Relaxed structures: Pnma SrHfO3(010) on Pnma SrSnO3(010)

1 cell of SrHfO3(010) on 1 of SrSnO3(010), with [001] along [001]; the film is strained by −0.8% and −1.0% in the plane and +0.7% along its normal. The learned potential PET-MAD placed the film on the substrate, for up to three pairs of terminations. DFT then relaxed up to 6 Å on each side of the interface, with the rest of the substrate held and the rest of the film rigid, and the same atoms of each slab alone.

The interface (10 Hf, 60 O, 10 Sn and 20 Sr atoms), relaxed in r2SCAN+rVV10:
100
Lattice="5.7181 0 0 0 5.7189 0 0 0 51.84" pbc="T T F"
O 0.296 0.087 6.523
O 2.564 2.946 6.524
Sr 0.093 2.667 6.699
Sr 2.773 5.524 6.699
O 4.036 1.17 8.323
O 4.541 4.031 8.32
Sn 2.87 2.846 8.538
Sn 5.71 5.705 8.536
O 1.186 1.665 8.816
O 1.673 4.523 8.815
Sr 2.837 0.162 10.594
O 3.232 2.777 10.566
Sr 0.024 3.024 10.594
O 5.347 5.635 10.566
O 1.242 1.615 12.306
O 1.617 4.475 12.306
Sn 0 0 12.588
Sn 2.859 2.859 12.588
O 4.101 1.244 12.87
O 4.476 4.103 12.87
O 0.38 0.071 14.608
Sr 5.689 2.712 14.608
O 2.479 2.93 14.608
Sr 2.888 5.571 14.608
O 4.101 1.244 16.346
O 4.476 4.103 16.346
Sn 0 0 16.628
Sn 2.859 2.859 16.628
O 1.242 1.615 16.91
O 1.617 4.475 16.91
Sr 2.83 0.148 18.648
O 3.24 2.789 18.648
Sr 0.029 3.007 18.648
O 5.338 5.648 18.648
O 1.244 1.614 20.377
O 1.615 4.474 20.377
Sn 0.001 0.001 20.664
Sn 2.858 2.86 20.664
O 4.103 1.247 20.946
O 4.474 4.106 20.947
O 0.389 0.08 22.676
Sr 5.687 2.709 22.676
O 2.468 2.938 22.676
Sr 2.888 5.569 22.675
O 4.1 1.245 24.403
O 4.476 4.105 24.402
Sn 5.714 0.002 24.69
Sn 2.861 2.861 24.691
O 1.244 1.614 24.985
O 1.612 4.474 24.985
Sr 2.83 0.16 26.695
O 3.226 2.797 26.707
Sr 0.026 3.019 26.695
O 5.349 5.655 26.707
O 1.199 1.677 28.484
O 1.656 4.537 28.484
Hf 0.001 0.017 28.754
Hf 2.854 2.877 28.754
O 4.065 1.227 29.032
O 4.508 4.086 29.032
O 0.373 0.096 30.797
Sr 5.691 2.729 30.798
O 2.481 2.957 30.798
Sr 2.882 5.589 30.797
O 4.078 1.239 32.563
O 4.496 4.096 32.563
Hf 5.716 0.017 32.845
Hf 2.857 2.877 32.846
O 1.217 1.657 33.127
O 1.639 4.519 33.129
Sr 2.829 0.161 34.896
O 3.228 2.784 34.896
Sr 0.025 3.019 34.897
O 5.345 5.642 34.896
O 1.22 1.655 36.664
O 1.64 4.519 36.665
Hf 5.716 0.017 36.946
Hf 2.857 2.878 36.947
O 4.08 1.24 37.232
O 4.497 4.096 37.228
O 0.37 0.111 38.996
Sr 5.688 2.734 38.997
O 2.486 2.971 38.997
Sr 2.885 5.594 38.996
O 4.078 1.239 40.764
O 4.496 4.096 40.764
Hf 0.003 0.013 41.034
Hf 2.85 2.873 41.035
O 1.203 1.673 41.33
O 1.652 4.534 41.333
O 3.223 2.817 43.09
O 5.353 5.681 43.089
Sr 2.806 0.122 43.204
Sr 0.051 2.982 43.204
O 1.329 1.541 44.85
O 1.531 4.402 44.85
Hf 5.658 0.034 45.039
Hf 2.917 2.892 45.039
O 4.132 1.295 45.316
O 4.446 4.153 45.306

The strained slab of Pnma SrHfO3(010) alone (10 Hf, 30 O and 10 Sr atoms), relaxed in r2SCAN+rVV10:
50
Lattice="5.7181 0 0 0 5.7189 0 0 0 32" pbc="T T F"
O 3.171 2.751 6.69
O 5.396 5.608 6.69
Sr 2.963 0.208 6.827
Sr 5.606 3.07 6.828
O 1.127 1.751 8.499
O 1.722 4.61 8.499
Hf 0.01 0.035 8.706
Hf 2.838 2.894 8.706
O 4.003 1.17 8.964
O 4.563 4.03 8.964
O 0.351 0.097 10.789
Sr 5.695 2.729 10.81
O 2.497 2.958 10.789
Sr 2.871 5.589 10.81
O 4.075 1.241 12.557
O 4.492 4.098 12.557
Hf 5.713 0.019 12.839
Hf 2.853 2.88 12.84
O 1.214 1.659 13.12
O 1.635 4.521 13.122
Sr 2.826 0.163 14.89
O 3.225 2.786 14.89
Sr 0.022 3.021 14.89
O 5.342 5.644 14.889
O 1.217 1.657 16.657
O 1.637 4.522 16.659
Hf 5.713 0.019 16.94
Hf 2.854 2.88 16.94
O 4.077 1.243 17.226
O 4.494 4.098 17.222
O 0.366 0.113 18.99
Sr 5.685 2.736 18.99
O 2.483 2.973 18.99
Sr 2.882 5.596 18.99
O 4.075 1.241 20.758
O 4.492 4.098 20.758
Hf -0.001 0.015 21.027
Hf 2.846 2.875 21.029
O 1.2 1.675 21.323
O 1.649 4.536 21.326
O 3.22 2.819 23.083
O 5.35 5.684 23.083
Sr 2.802 0.124 23.198
Sr 0.048 2.984 23.198
O 1.325 1.543 24.843
O 1.528 4.404 24.844
Hf 5.654 0.036 25.032
Hf 2.913 2.894 25.033
O 4.129 1.297 25.31
O 4.442 4.155 25.3

The interface (10 Hf, 60 O, 10 Sn and 20 Sr atoms), relaxed in r2SCAN+rVV10:
100
Lattice="5.7181 0 0 0 5.7189 0 0 0 53.76" pbc="T T F"
O 1.213 1.623 7.443
O 1.645 4.479 7.457
Sn 2.814 2.834 7.695
Sn 0.049 5.696 7.698
O 4.166 1.301 7.897
O 4.414 4.16 7.897
Sr 5.685 2.729 9.619
Sr 2.895 5.586 9.62
O 0.363 0.06 9.693
O 2.499 2.912 9.691
O 4.093 1.233 11.414
O 4.484 4.094 11.41
Sn 5.715 0 11.705
Sn 2.863 2.859 11.705
O 1.242 1.615 11.981
O 1.617 4.475 11.981
Sr 2.83 0.148 13.719
O 3.24 2.789 13.719
Sr 0.029 3.007 13.719
O 5.338 5.648 13.719
O 1.242 1.615 15.457
O 1.617 4.475 15.457
Sn 0 0 15.739
Sn 2.859 2.859 15.739
O 4.101 1.244 16.021
O 4.476 4.103 16.021
O 0.38 0.071 17.76
Sr 5.689 2.712 17.76
O 2.479 2.93 17.76
Sr 2.888 5.571 17.76
O 4.101 1.244 19.498
O 4.476 4.103 19.498
Sn 0 0 19.78
Sn 2.859 2.859 19.78
O 1.242 1.615 20.062
O 1.617 4.475 20.062
Sr 2.83 0.152 21.792
O 3.247 2.783 21.793
Sr 0.029 3.013 21.791
O 5.33 5.641 21.793
O 1.242 1.616 23.518
O 1.617 4.476 23.52
Sn 0.003 0.001 23.808
Sn 2.856 2.86 23.808
O 4.105 1.249 24.1
O 4.471 4.108 24.101
O 0.367 0.067 25.824
Sr 5.69 2.705 25.812
O 2.491 2.924 25.824
Sr 2.885 5.565 25.812
O 4.058 1.185 27.603
O 4.518 4.045 27.601
Hf 2.861 2.847 27.872
Hf 5.714 5.706 27.872
O 1.207 1.637 28.149
O 1.651 4.497 28.147
Sr 2.834 0.14 29.912
O 3.232 2.765 29.916
Sr 0.023 3 29.912
O 5.344 5.622 29.915
O 1.205 1.641 31.682
O 1.652 4.501 31.683
Hf 2.857 2.847 31.965
Hf 0 5.706 31.965
O 4.065 1.195 32.247
O 4.51 4.054 32.247
O 0.37 0.071 34.012
Sr 5.689 2.694 34.012
O 2.487 2.931 34.012
Sr 2.886 5.554 34.011
O 4.079 1.199 35.779
O 4.496 4.056 35.78
Hf 2.857 2.837 36.062
Hf 5.717 5.696 36.061
O 1.218 1.617 36.343
O 1.639 4.479 36.345
Sr 2.83 0.12 38.112
O 3.229 2.744 38.112
Sr 0.026 2.979 38.113
O 5.346 5.602 38.112
O 1.221 1.615 39.88
O 1.641 4.479 39.881
Hf 2.858 2.838 40.163
Hf 5.717 5.696 40.162
O 4.081 1.2 40.448
O 4.497 4.056 40.444
O 0.358 0.066 42.205
Sr 5.701 2.686 42.193
O 2.5 2.927 42.206
Sr 2.874 5.545 42.192
O 4.005 1.124 44.033
O 4.569 3.983 44.033
Hf 2.843 2.851 44.3
Hf 0.012 5.71 44.299
O 1.134 1.702 44.508
O 1.723 4.562 44.51
Sr 2.968 0.167 46.184
Sr 5.611 3.029 46.183
O 3.183 2.698 46.311
O 5.39 5.555 46.311

The strained slab of Pnma SrHfO3(010) alone (10 Hf, 30 O and 10 Sr atoms), relaxed in r2SCAN+rVV10:
50
Lattice="5.7181 0 0 0 5.7189 0 0 0 32" pbc="T T F"
O 4.173 1.306 6.684
O 4.402 4.165 6.673
Hf 5.659 0.001 6.974
Hf 2.915 2.862 6.974
O 1.357 1.486 7.169
O 1.499 4.345 7.171
Sr 2.805 0.081 8.809
Sr 0.05 2.939 8.807
O 3.231 2.804 8.918
O 5.343 5.657 8.918
O 1.211 1.635 10.672
O 1.644 4.495 10.674
Hf 2.852 2.839 10.979
Hf 0.003 5.697 10.978
O 4.079 1.211 11.259
O 4.494 4.07 11.262
O 0.369 0.074 13.01
Sr 5.687 2.697 13.01
O 2.486 2.933 13.01
Sr 2.885 5.557 13.01
O 4.077 1.202 14.777
O 4.495 4.059 14.778
Hf 2.856 2.84 15.06
Hf 5.715 5.699 15.059
O 1.216 1.62 15.341
O 1.638 4.482 15.343
Sr 2.829 0.123 17.11
O 3.227 2.747 17.11
Sr 0.024 2.981 17.111
O 5.344 5.605 17.11
O 1.219 1.618 18.878
O 1.639 4.482 18.879
Hf 2.856 2.84 19.161
Hf 5.716 5.699 19.16
O 4.08 1.203 19.446
O 4.496 4.059 19.442
O 0.357 0.069 21.203
Sr 5.7 2.688 21.191
O 2.499 2.93 21.204
Sr 2.873 5.548 21.19
O 4.003 1.127 23.032
O 4.568 3.986 23.031
Hf 2.842 2.853 23.298
Hf 0.011 5.712 23.297
O 1.132 1.705 23.506
O 1.721 4.564 23.508
Sr 2.967 0.17 25.182
Sr 5.609 3.032 25.181
O 3.181 2.7 25.309
O 5.389 5.558 25.309

The interface (10 Hf, 60 O, 10 Sn and 20 Sr atoms), relaxed in r2SCAN+rVV10:
100
Lattice="5.7181 0 0 0 5.7189 0 0 0 51.84" pbc="T T F"
O 0.296 0.087 6.504
O 2.564 2.946 6.505
Sr 0.093 2.667 6.68
Sr 2.773 5.524 6.68
O 4.036 1.17 8.304
O 4.541 4.031 8.301
Sn 2.87 2.846 8.518
Sn 5.71 5.705 8.517
O 1.186 1.665 8.797
O 1.673 4.523 8.795
O 3.232 2.777 10.547
O 5.347 5.635 10.546
Sr 2.837 0.162 10.575
Sr 0.024 3.024 10.574
O 1.242 1.615 12.286
O 1.617 4.475 12.286
Sn 0 0 12.569
Sn 2.859 2.859 12.569
O 4.101 1.244 12.851
O 4.476 4.103 12.851
O 0.38 0.071 14.589
Sr 5.689 2.712 14.589
O 2.479 2.93 14.589
Sr 2.888 5.571 14.589
O 4.101 1.244 16.327
O 4.476 4.103 16.327
Sn 0 0 16.609
Sn 2.859 2.859 16.609
O 1.242 1.615 16.891
O 1.617 4.475 16.891
Sr 2.83 0.148 18.629
O 3.24 2.789 18.629
Sr 0.029 3.007 18.629
O 5.338 5.648 18.629
O 1.258 1.599 20.347
O 1.6 4.46 20.347
Sn 2.852 2.859 20.648
Sn 0.006 5.718 20.648
O 4.119 1.264 20.91
O 4.457 4.123 20.91
Sr 5.676 2.689 22.607
Sr 2.901 5.548 22.607
O 0.451 0.107 22.675
O 2.407 2.966 22.675
O 4.114 1.305 24.154
O 4.462 4.164 24.155
Sn 2.923 2.838 24.658
Sn 5.653 5.698 24.658
O 1.013 1.889 25.022
O 1.844 4.748 25.022
O 4.749 0.212 26.572
O 3.826 3.072 26.573
Hf 0.051 2.183 26.923
Hf 2.806 5.042 26.923
O 1.61 0.822 27.425
O 1.247 3.681 27.425
O 5.281 2.023 28.916
O 3.293 4.882 28.916
Sr 2.814 2.313 28.969
Sr 0.043 5.173 28.969
O 1.623 0.894 30.702
O 1.232 3.753 30.703
Hf 5.711 2.132 30.98
Hf 2.863 4.991 30.981
O 4.49 0.495 31.282
O 4.084 3.354 31.282
Sr 2.885 1.976 33.024
O 0.37 2.212 33.024
Sr 5.688 4.835 33.025
O 2.486 5.071 33.025
O 4.496 0.478 34.792
O 4.078 3.34 34.792
Hf 5.716 2.117 35.074
Hf 2.857 4.978 35.075
O 1.639 0.901 35.358
O 1.217 3.758 35.355
O 5.345 2.024 37.125
Sr 2.829 2.261 37.125
O 3.228 4.885 37.125
Sr 0.025 5.119 37.125
O 1.64 0.901 38.894
O 1.22 3.756 38.892
Hf 5.716 2.118 39.175
Hf 2.857 4.978 39.175
O 4.497 0.478 39.457
O 4.08 3.341 39.461
Sr 2.874 1.967 41.205
O 0.358 2.207 41.218
Sr 5.701 4.826 41.206
O 2.5 5.067 41.218
O 4.569 0.405 43.045
O 4.004 3.265 43.046
Hf 0.012 2.131 43.311
Hf 2.842 4.991 43.312
O 1.722 0.983 43.523
O 1.133 3.843 43.521
Sr 2.968 2.307 45.197
Sr 5.61 5.17 45.196
O 5.39 1.977 45.323
O 3.182 4.838 45.324
